Relaxed surfaces of HfPd12Sn3 (P4/mmm)

Miller indices refer to the conventional cell with roughly a = 4.0 Å, c = 16.1 Å. A slab's termination, or an adsorbate's site, needn't be the most stable one. Unless it was free, the lattice is the bulk crystal's, which may come from another functional.

A (114) slab (4 Hf, 48 Pd and 12 Sn atoms), relaxed in RPBE:
64
Lattice="5.7522 0 0 0 19.9327 0 0 0 22.1044" pbc="T T F"
Pd 2.876 3.306 7.537
Sn 0 3.356 7.531
Sn 2.876 8.303 7.539
Sn 0 13.256 7.546
Pd 1.444 15.828 7.549
Pd 4.308 15.828 7.549
Pd 0 18.253 7.529
Pd 1.455 0.775 7.567
Pd 4.297 0.775 7.567
Pd 1.442 5.816 7.558
Pd 4.31 5.816 7.558
Pd 0 8.306 7.557
Pd 1.437 10.806 7.551
Pd 4.315 10.806 7.551
Pd 2.876 13.3 7.607
Hf 2.876 18.274 7.71
Sn 2.876 1.681 9.819
Sn 0 6.639 9.837
Sn 2.876 11.596 9.825
Hf 0 16.604 9.774
Pd 0 1.642 9.9
Pd 1.442 4.145 9.887
Pd 4.31 4.145 9.887
Pd 2.876 6.638 9.899
Pd 1.43 9.144 9.886
Pd 4.323 9.144 9.886
Pd 0 11.642 9.899
Pd 1.442 14.165 9.922
Pd 4.31 14.165 9.922
Pd 2.876 16.6 9.886
Pd 1.432 19.055 9.875
Pd 4.32 19.055 9.875
Pd 1.446 2.489 12.219
Pd 4.306 2.489 12.219
Pd 0 4.995 12.206
Pd 1.434 7.488 12.218
Pd 4.318 7.488 12.218
Pd 2.876 9.99 12.205
Pd 1.444 12.511 12.23
Pd 4.308 12.511 12.23
Pd 0 14.966 12.218
Pd 1.434 17.4 12.183
Pd 4.318 17.4 12.183
Pd 2.876 19.924 12.205
Sn 0 0.037 12.279
Sn 2.876 4.994 12.267
Sn 0 9.952 12.285
Hf 2.876 14.961 12.33
Hf 0 13.292 14.394
Pd 2.876 3.327 14.547
Pd 1.434 5.817 14.546
Pd 4.318 5.817 14.546
Pd 1.421 10.858 14.537
Pd 4.331 10.858 14.537
Pd 0 18.265 14.498
Pd 1.439 0.827 14.554
Pd 4.313 0.827 14.554
Sn 0 3.33 14.565
Pd 0 8.327 14.567
Sn 2.876 8.277 14.574
Pd 2.876 13.313 14.575
Pd 1.432 15.738 14.555
Pd 4.32 15.738 14.555
Sn 2.876 18.309 14.559

A (114) slab with N added as an adsorbate (4 Hf, 1 N, 48 Pd and 12 Sn atoms), relaxed in RPBE with the first 32 atoms held:
65
Lattice="5.7522 0 0 0 19.9327 0 0 0 22.1044" pbc="T T F"
Pd 1.455 0.775 6.317
Pd 4.297 0.775 6.317
Pd 2.876 3.306 6.287
Sn 0 3.356 6.281
Pd 1.442 5.816 6.308
Pd 4.31 5.816 6.308
Pd 0 8.306 6.307
Sn 2.876 8.303 6.289
Pd 1.437 10.806 6.301
Pd 4.315 10.806 6.301
Sn 0 13.256 6.296
Pd 1.444 15.828 6.299
Pd 4.308 15.828 6.299
Pd 0 18.253 6.279
Pd 2.876 13.3 6.357
Hf 2.876 18.274 6.46
Hf 0 16.604 8.524
Pd 0 1.642 8.65
Sn 2.876 1.681 8.569
Pd 1.442 4.145 8.637
Pd 4.31 4.145 8.637
Sn 0 6.639 8.587
Pd 2.876 6.638 8.649
Pd 1.43 9.144 8.636
Pd 4.323 9.144 8.636
Pd 0 11.642 8.649
Sn 2.876 11.596 8.575
Pd 2.876 16.6 8.636
Pd 1.432 19.055 8.625
Pd 4.32 19.055 8.625
Pd 1.442 14.165 8.672
Pd 4.31 14.165 8.672
Pd 0 14.989 10.939
Pd 1.438 17.414 10.933
Pd 4.315 17.414 10.933
Sn 0 0.031 11.026
Pd 2.876 -0.001 10.952
Pd 1.446 2.489 10.966
Pd 4.306 2.489 10.966
Pd 0 4.996 10.955
Sn 2.876 4.985 11.005
Pd 1.435 7.49 10.955
Pd 4.317 7.49 10.955
Sn 0 9.959 11.04
Pd 2.876 9.994 11.001
Pd 1.434 12.493 10.981
Pd 4.318 12.493 10.981
Hf 2.876 14.951 11.077
Pd 1.438 0.837 13.303
Pd 4.314 0.837 13.303
Sn 0 3.318 13.313
Pd 2.876 3.32 13.296
Pd 1.435 5.799 13.283
Pd 4.318 5.799 13.283
Sn 2.876 8.241 13.319
Pd 0 8.272 13.302
Pd 2.876 13.316 13.294
Hf 0 13.367 13.261
Pd 1.449 15.787 13.295
Pd 4.303 15.787 13.295
Pd 0 18.283 13.256
Sn 2.876 18.339 13.313
Pd 1.467 10.763 13.376
Pd 4.285 10.763 13.376
N 0 11.698 14.395

A (114) slab with H added as an adsorbate (1 H, 4 Hf, 48 Pd and 12 Sn atoms), relaxed in RPBE with the first 32 atoms held:
65
Lattice="5.7522 0 0 0 19.9327 0 0 0 22.1044" pbc="T T F"
Pd 1.455 0.775 6.317
Pd 4.297 0.775 6.317
Pd 2.876 3.306 6.287
Sn 0 3.356 6.281
Pd 1.442 5.816 6.308
Pd 4.31 5.816 6.308
Pd 0 8.306 6.307
Sn 2.876 8.303 6.289
Pd 1.437 10.806 6.301
Pd 4.315 10.806 6.301
Sn 0 13.256 6.296
Pd 1.444 15.828 6.299
Pd 4.308 15.828 6.299
Pd 0 18.253 6.279
Pd 2.876 13.3 6.357
Hf 2.876 18.274 6.46
Hf 0 16.604 8.524
Pd 0 1.642 8.65
Sn 2.876 1.681 8.569
Pd 1.442 4.145 8.637
Pd 4.31 4.145 8.637
Sn 0 6.639 8.587
Pd 2.876 6.638 8.649
Pd 1.43 9.144 8.636
Pd 4.323 9.144 8.636
Pd 0 11.642 8.649
Sn 2.876 11.596 8.575
Pd 2.876 16.6 8.636
Pd 1.432 19.055 8.625
Pd 4.32 19.055 8.625
Pd 1.442 14.165 8.672
Pd 4.31 14.165 8.672
Pd 1.435 17.4 10.934
Pd 4.317 17.4 10.934
Sn 0 0.032 11.031
Pd 1.445 2.492 10.97
Pd 4.307 2.492 10.97
Pd 0 5.003 10.957
Sn 2.876 4.995 11.015
Pd 1.43 7.499 10.971
Pd 4.322 7.499 10.971
Sn 0 9.952 11.038
Pd 2.876 9.999 10.966
Pd 1.444 12.501 10.983
Pd 4.308 12.501 10.983
Pd 0 14.964 10.969
Pd 2.876 19.928 10.954
Hf 2.876 14.961 11.085
Hf 0 13.297 13.14
Pd 1.438 0.825 13.304
Pd 4.314 0.825 13.304
Sn 0 3.324 13.315
Pd 2.876 3.326 13.299
Pd 1.429 5.819 13.289
Pd 4.323 5.819 13.289
Sn 2.876 8.262 13.309
Pd 1.415 10.846 13.343
Pd 4.338 10.846 13.343
Pd 2.876 13.306 13.313
Pd 1.432 15.732 13.309
Pd 4.32 15.732 13.309
Pd 0 18.263 13.251
Sn 2.876 18.306 13.308
Pd 0 8.349 13.381
H 0 10.058 14.235

A (114) slab with H added as an adsorbate (1 H, 4 Hf, 48 Pd and 12 Sn atoms), relaxed in RPBE with the first 32 atoms held:
65
Lattice="5.7522 0 0 0 19.9327 0 0 0 22.1044" pbc="T T F"
Pd 1.455 0.775 6.317
Pd 4.297 0.775 6.317
Pd 2.876 3.306 6.287
Sn 0 3.356 6.281
Pd 1.442 5.816 6.308
Pd 4.31 5.816 6.308
Pd 0 8.306 6.307
Sn 2.876 8.303 6.289
Pd 1.437 10.806 6.301
Pd 4.315 10.806 6.301
Sn 0 13.256 6.296
Pd 1.444 15.828 6.299
Pd 4.308 15.828 6.299
Pd 0 18.253 6.279
Pd 2.876 13.3 6.357
Hf 2.876 18.274 6.46
Hf 0 16.604 8.524
Pd 0 1.642 8.65
Sn 2.876 1.681 8.569
Pd 1.442 4.145 8.637
Pd 4.31 4.145 8.637
Sn 0 6.639 8.587
Pd 2.876 6.638 8.649
Pd 1.43 9.144 8.636
Pd 4.323 9.144 8.636
Pd 0 11.642 8.649
Sn 2.876 11.596 8.575
Pd 2.876 16.6 8.636
Pd 1.432 19.055 8.625
Pd 4.32 19.055 8.625
Pd 1.442 14.165 8.672
Pd 4.31 14.165 8.672
Pd 2.876 -0.001 10.949
Pd 1.437 17.395 10.941
Pd 4.315 17.395 10.941
Sn 0 0.041 11.023
Pd 1.445 2.494 10.971
Pd 4.307 2.494 10.971
Pd 0 5 10.955
Sn 2.876 4.995 11.018
Pd 1.434 7.495 10.971
Pd 4.318 7.495 10.971
Sn 0 9.956 11.032
Pd 2.876 9.994 10.956
Pd 1.451 12.515 10.98
Pd 4.302 12.515 10.98
Pd 0 14.967 10.976
Hf 2.876 14.966 11.061
Hf 0 13.278 13.121
Pd 0 18.263 13.247
Pd 1.434 0.835 13.3
Pd 4.318 0.835 13.3
Sn 0 3.338 13.324
Pd 2.876 3.331 13.301
Pd 1.436 5.818 13.295
Pd 4.316 5.818 13.295
Pd 0 8.326 13.315
Sn 2.876 8.269 13.33
Pd 1.422 10.857 13.288
Pd 4.33 10.857 13.288
Pd 1.446 15.736 13.343
Pd 4.306 15.736 13.343
Sn 2.876 18.351 13.3
Pd 2.876 13.315 13.362
H 2.876 14.91 14.266

A (114) slab with H added as an adsorbate (1 H, 4 Hf, 48 Pd and 12 Sn atoms), relaxed in RPBE with the first 32 atoms held:
65
Lattice="5.7522 0 0 0 19.9327 0 0 0 22.1044" pbc="T T F"
Pd 1.455 0.775 6.317
Pd 4.297 0.775 6.317
Pd 2.876 3.306 6.287
Sn 0 3.356 6.281
Pd 1.442 5.816 6.308
Pd 4.31 5.816 6.308
Pd 0 8.306 6.307
Sn 2.876 8.303 6.289
Pd 1.437 10.806 6.301
Pd 4.315 10.806 6.301
Sn 0 13.256 6.296
Pd 1.444 15.828 6.299
Pd 4.308 15.828 6.299
Pd 0 18.253 6.279
Pd 2.876 13.3 6.357
Hf 2.876 18.274 6.46
Hf 0 16.604 8.524
Pd 0 1.642 8.65
Sn 2.876 1.681 8.569
Pd 1.442 4.145 8.637
Pd 4.31 4.145 8.637
Sn 0 6.639 8.587
Pd 2.876 6.638 8.649
Pd 1.43 9.144 8.636
Pd 4.323 9.144 8.636
Pd 0 11.642 8.649
Sn 2.876 11.596 8.575
Pd 2.876 16.6 8.636
Pd 1.432 19.055 8.625
Pd 4.32 19.055 8.625
Pd 1.442 14.165 8.672
Pd 4.31 14.165 8.672
Pd 1.435 17.399 10.936
Pd 4.317 17.399 10.936
Sn 0 0.029 11.031
Pd 1.446 2.484 10.969
Pd 4.307 2.484 10.969
Pd 0 4.992 10.957
Sn 2.876 4.986 11.015
Pd 1.434 7.487 10.964
Pd 4.318 7.487 10.964
Sn 0 9.951 11.034
Pd 2.876 9.991 10.989
Pd 1.444 12.499 10.98
Pd 4.308 12.499 10.98
Pd 0 14.967 10.965
Pd 2.876 19.922 10.954
Hf 2.876 14.964 11.083
Hf 0 13.303 13.136
Pd 1.437 0.82 13.305
Pd 4.315 0.82 13.305
Sn 0 3.321 13.317
Pd 2.876 3.317 13.299
Pd 1.435 5.809 13.291
Pd 4.317 5.809 13.291
Pd 0 8.314 13.31
Sn 2.876 8.258 13.326
Pd 1.442 10.83 13.327
Pd 4.31 10.83 13.327
Pd 2.876 13.313 13.314
Pd 1.434 15.728 13.313
Pd 4.318 15.728 13.313
Pd 0 18.254 13.255
Sn 2.876 18.308 13.312
H 0 11.265 14.305

A (114) slab with OH added as an adsorbate (1 H, 4 Hf, 1 O, 48 Pd and 12 Sn atoms), relaxed in RPBE with the first 32 atoms held:
66
Lattice="5.7522 0 0 0 19.9327 0 0 0 22.1044" pbc="T T F"
Pd 1.455 0.775 6.317
Pd 4.297 0.775 6.317
Pd 2.876 3.306 6.287
Sn 0 3.356 6.281
Pd 1.442 5.816 6.308
Pd 4.31 5.816 6.308
Pd 0 8.306 6.307
Sn 2.876 8.303 6.289
Pd 1.437 10.806 6.301
Pd 4.315 10.806 6.301
Sn 0 13.256 6.296
Pd 1.444 15.828 6.299
Pd 4.308 15.828 6.299
Pd 0 18.253 6.279
Pd 2.876 13.3 6.357
Hf 2.876 18.274 6.46
Hf 0 16.604 8.524
Pd 0 1.642 8.65
Sn 2.876 1.681 8.569
Pd 1.442 4.145 8.637
Pd 4.31 4.145 8.637
Sn 0 6.639 8.587
Pd 2.876 6.638 8.649
Pd 1.43 9.144 8.636
Pd 4.323 9.144 8.636
Pd 0 11.642 8.649
Sn 2.876 11.596 8.575
Pd 2.876 16.6 8.636
Pd 1.432 19.055 8.625
Pd 4.32 19.055 8.625
Pd 1.442 14.165 8.672
Pd 4.31 14.165 8.672
Pd 2.876 9.998 10.925
Pd 1.433 17.408 10.925
Pd 4.32 17.408 10.925
Sn 0 0.039 11.026
Pd 1.446 2.491 10.966
Pd 4.306 2.491 10.966
Pd 0 4.994 10.953
Sn 2.876 4.995 11.014
Pd 1.434 7.487 10.964
Pd 4.319 7.487 10.964
Sn 0 9.959 11.012
Pd 1.431 12.512 10.987
Pd 4.324 12.513 10.991
Pd 0 14.958 10.972
Pd 2.876 19.93 10.954
Hf 2.876 14.947 11.051
Pd 1.432 10.804 13.239
Pd 4.318 10.803 13.239
Pd 0 18.291 13.245
Pd 1.438 0.841 13.305
Pd 4.314 0.841 13.305
Sn 0 3.333 13.316
Pd 2.876 3.328 13.296
Pd 1.436 5.811 13.295
Pd 4.316 5.811 13.295
Pd 0 8.296 13.309
Sn 2.876 8.274 13.307
Pd 2.874 13.307 13.263
Pd 1.435 15.783 13.256
Pd 4.316 15.784 13.256
Sn 2.876 18.331 13.299
Hf 0 13.293 13.45
O 5.74 13.248 15.376
H 5.692 12.919 16.281

A (114) slab with S added as an adsorbate (4 Hf, 48 Pd, 1 S and 12 Sn atoms), relaxed in RPBE with the first 32 atoms held:
65
Lattice="5.7522 0 0 0 19.9327 0 0 0 22.1044" pbc="T T F"
Pd 1.455 0.775 6.317
Pd 4.297 0.775 6.317
Pd 2.876 3.306 6.287
Sn 0 3.356 6.281
Pd 1.442 5.816 6.308
Pd 4.31 5.816 6.308
Pd 0 8.306 6.307
Sn 2.876 8.303 6.289
Pd 1.437 10.806 6.301
Pd 4.315 10.806 6.301
Sn 0 13.256 6.296
Pd 1.444 15.828 6.299
Pd 4.308 15.828 6.299
Pd 0 18.253 6.279
Pd 2.876 13.3 6.357
Hf 2.876 18.274 6.46
Hf 0 16.604 8.524
Pd 0 1.642 8.65
Sn 2.876 1.681 8.569
Pd 1.442 4.145 8.637
Pd 4.31 4.145 8.637
Sn 0 6.639 8.587
Pd 2.876 6.638 8.649
Pd 1.43 9.144 8.636
Pd 4.323 9.144 8.636
Pd 0 11.642 8.649
Sn 2.876 11.596 8.575
Pd 2.876 16.6 8.636
Pd 1.432 19.055 8.625
Pd 4.32 19.055 8.625
Pd 1.442 14.165 8.672
Pd 4.31 14.165 8.672
Pd 2.884 0 10.95
Pd 2.871 9.99 10.937
Pd 4.336 17.4 10.918
Sn 0.006 0.036 11.026
Pd 1.447 2.493 10.965
Pd 4.307 2.496 10.964
Sn 2.876 4.996 11.011
Pd 5.749 4.998 10.951
Pd 1.427 7.49 10.964
Pd 4.317 7.498 10.968
Sn 0.009 9.978 11.041
Pd 1.437 12.511 10.99
Pd 4.28 12.515 10.967
Pd 0.022 14.958 10.966
Pd 1.457 17.391 10.953
Hf 2.898 14.962 11.063
Hf 5.752 13.278 13.248
Pd 5.74 18.294 13.243
Pd 1.442 0.835 13.299
Pd 4.319 0.847 13.3
Pd 2.872 3.329 13.295
Sn 5.75 3.331 13.313
Pd 1.427 5.81 13.288
Pd 4.309 5.814 13.289
Sn 2.869 8.268 13.309
Pd 5.747 8.306 13.314
Pd 1.448 10.81 13.281
Pd 4.333 10.819 13.261
Pd 2.933 13.283 13.343
Pd 1.467 15.823 13.322
Pd 4.345 15.771 13.266
Sn 2.88 18.341 13.302
S 1.447 14.142 15.06

A (114) slab with S added as an adsorbate (4 Hf, 48 Pd, 1 S and 12 Sn atoms), relaxed in RPBE with the first 32 atoms held:
65
Lattice="5.7522 0 0 0 19.9327 0 0 0 22.1044" pbc="T T F"
Pd 1.455 0.775 6.317
Pd 4.297 0.775 6.317
Pd 2.876 3.306 6.287
Sn 0 3.356 6.281
Pd 1.442 5.816 6.308
Pd 4.31 5.816 6.308
Pd 0 8.306 6.307
Sn 2.876 8.303 6.289
Pd 1.437 10.806 6.301
Pd 4.315 10.806 6.301
Sn 0 13.256 6.296
Pd 1.444 15.828 6.299
Pd 4.308 15.828 6.299
Pd 0 18.253 6.279
Pd 2.876 13.3 6.357
Hf 2.876 18.274 6.46
Hf 0 16.604 8.524
Pd 0 1.642 8.65
Sn 2.876 1.681 8.569
Pd 1.442 4.145 8.637
Pd 4.31 4.145 8.637
Sn 0 6.639 8.587
Pd 2.876 6.638 8.649
Pd 1.43 9.144 8.636
Pd 4.323 9.144 8.636
Pd 0 11.642 8.649
Sn 2.876 11.596 8.575
Pd 2.876 16.6 8.636
Pd 1.432 19.055 8.625
Pd 4.32 19.055 8.625
Pd 1.442 14.165 8.672
Pd 4.31 14.165 8.672
Pd 0.002 14.981 10.948
Pd 1.434 17.409 10.938
Pd 4.312 17.412 10.931
Pd 2.863 0.001 10.95
Sn 5.744 0.034 11.027
Pd 1.445 2.498 10.973
Pd 4.306 2.482 10.964
Sn 2.876 4.985 11.012
Pd 5.737 4.993 10.955
Pd 1.443 7.466 10.958
Pd 4.329 7.499 10.967
Sn 0.013 9.957 11.016
Pd 2.848 9.982 10.966
Pd 1.421 12.508 11
Pd 4.278 12.526 10.982
Hf 2.872 14.959 11.069
Pd 4.393 10.776 13.236
Hf 5.707 13.344 13.21
Pd 1.426 0.839 13.305
Pd 4.31 0.826 13.305
Sn 0.002 3.321 13.321
Pd 2.895 3.318 13.301
Pd 1.428 5.783 13.29
Pd 4.312 5.818 13.295
Sn 2.894 8.24 13.328
Pd 0.037 8.289 13.301
Pd 1.532 10.753 13.35
Pd 1.456 15.779 13.274
Pd 4.318 15.756 13.273
Sn 2.879 18.349 13.315
Pd 5.748 18.273 13.257
Pd 2.936 13.248 13.381
S 1.307 12.428 15.039
